Relaxed surfaces of CuZn2AlSe4 (I-4)

Miller indices refer to the conventional cell with roughly a = 5.6 Å, c = 11.2 Å. A slab's termination, or an adsorbate's site, needn't be the most stable one. Unless it was free, the lattice is the bulk crystal's, which may come from another functional.

A (102) slab (6 Al, 6 Cu, 24 Se and 12 Zn atoms), relaxed in r2SCAN with the first 16 atoms held:
48
Lattice="5.6157 0 0 0 15.8901 0 0 0 24.1301" pbc="T T F"
Se 1.413 5.998 11.043
Zn 0 0.006 11.069
Se 1.445 1.983 11.072
Zn 0 3.979 11.069
Cu 0 7.951 11.069
Se 1.362 9.941 11.059
Al 0 11.924 11.069
Se 1.395 13.884 11.101
Se 4.17 0.011 13.046
Se 4.221 11.958 13.029
Al 2.808 1.994 13.055
Se 4.203 3.954 13.088
Zn 2.808 5.967 13.055
Se 4.253 7.944 13.058
Zn 2.808 9.939 13.055
Cu 2.808 13.912 13.055
Se 1.417 1.992 6.808
Se 1.49 9.962 6.865
Se 1.515 13.982 6.949
Se 1.527 5.965 7.066
Zn 0.359 3.956 7.623
Zn 0.372 8.054 7.632
Cu 0.492 11.945 7.593
Al 0.476 0.038 7.661
Cu 2.591 1.939 8.908
Zn 2.678 10.004 8.94
Zn 2.793 13.842 9.015
Se 4.192 0.065 9.069
Se 4.107 3.917 9.105
Al 2.824 5.973 9.074
Se 4.266 11.907 9.088
Se 4.138 7.964 9.156
Se 1.375 2.106 14.984
Se 1.327 5.928 15.019
Se 1.338 13.888 14.977
Zn 0.023 0.075 15.051
Al 5.599 7.948 15.096
Se 1.401 9.902 15.065
Zn 5.534 11.815 15.114
Cu 5.367 4.031 15.241
Al 3.198 13.912 16.38
Zn 3.212 2.115 16.529
Zn 3.234 5.926 16.532
Cu 3.279 9.926 16.493
Se 4.382 7.953 17.113
Se 4.26 15.88 17.1
Se 4.219 11.988 17.157
Se 4.295 3.985 17.371

A (100) slab (4 Al, 4 Cu, 16 Se and 8 Zn atoms), relaxed in r2SCAN:
32
Lattice="5.6157 0 0 0 11.2405 0 0 0 25.3534" pbc="T T F"
Se 4.401 1.165 6.954
Zn 2.691 2.611 7.037
Se 1.054 4.22 6.984
Al 5.542 2.595 8.418
Cu 2.485 4.891 8.653
Se 1.38 1.203 9.693
Se 3.851 9.835 9.789
Se 4.238 4.066 9.901
Se 1.6 6.844 9.947
Zn 0.164 8.653 9.851
Zn 2.689 2.57 11.149
Cu 5.609 10.994 11.063
Zn 0.021 5.49 11.34
Al 2.931 8.309 11.387
Se 4.216 1.223 12.579
Se 1.363 9.662 12.622
Se 1.445 4.042 12.732
Se 4.207 6.844 12.775
Al 5.493 2.688 13.967
Zn 2.787 11.11 14.013
Zn 0.118 8.19 14.204
Cu 2.814 5.373 14.29
Se 1.208 1.224 15.406
Zn 2.644 3.033 15.503
Se 4.186 9.686 15.452
Se 4.573 4.214 15.565
Se 1.428 6.824 15.661
Cu 0.323 10.512 16.7
Al 2.881 8.215 16.935
Zn 0.117 8.231 18.316
Se 4.023 6.785 18.399
Se 1.754 9.84 18.37

A (110) slab (3 Al, 3 Cu, 12 Se and 6 Zn atoms), relaxed in r2SCAN with the first 8 atoms held:
24
Lattice="6.8815 0 0 -2.2988 6.4862 0 0 0 24.1261" pbc="T T F"
Se 1.127 4.022 11.041
Zn 3.441 0 11.064
Se 5.758 0.837 11.087
Al -1.149 3.243 11.064
Cu 0 0 13.049
Zn 2.291 3.243 13.049
Se 4.594 4.075 13.014
Se 2.276 0.795 13.085
Se 1.143 3.983 6.72
Se 5.757 0.638 6.961
Zn -0.852 2.97 7.583
Al 1.476 6.067 7.728
Cu 2.097 3.521 8.887
Se 2.315 0.904 9.005
Zn 0.035 0.003 9.095
Se 4.527 4.027 9.098
Se 5.708 0.808 14.977
Se 1.11 4.095 14.983
Al 3.441 0.022 15.117
Zn 5.656 3.262 15.24
Cu 2.668 3.054 16.42
Zn -1.975 6.186 16.535
Se 2.376 0.795 17.045
Se 4.629 3.983 17.248

A (103) slab (4 Al, 4 Cu, 16 Se and 8 Zn atoms), relaxed in r2SCAN with the first 12 atoms held:
32
Lattice="5.6157 0 0 -2.8079 10.1264 0 0 0 26.2262" pbc="T T F"
Se 1.395 1.139 11.001
Zn 0 3.119 11.364
Se 1.445 5.057 11.755
Zn 0 7.015 12.143
Se 1.413 8.999 12.514
Cu 2.808 0.784 12.923
Se 4.17 2.736 13.304
Al 2.808 4.679 13.702
Se -1.413 6.595 14.118
Zn 2.808 8.574 14.481
Se 1.445 0.386 14.872
Zn 0 2.343 15.26
Se 1.459 1.991 6.997
Se 1.409 5.891 7.61
Al 0.506 3.778 8.01
Se 1.527 9.708 8.561
Zn 0.335 7.655 8.748
Zn 2.804 1.485 8.888
Se 4.208 3.557 9.425
Cu 2.649 5.436 9.615
Se -1.523 7.362 10.235
Al 2.788 9.397 10.542
Se 1.345 4.405 15.629
Cu -0.262 6.265 16.237
Se 1.349 8.181 16.436
Al 2.785 0.019 16.85
Se 4.089 2.041 17.196
Zn 3.127 4.325 17.183
Zn 3.261 7.881 17.906
Cu 0.132 0.999 18.287
Se -1.264 5.848 18.386
Se -1.096 9.687 18.935
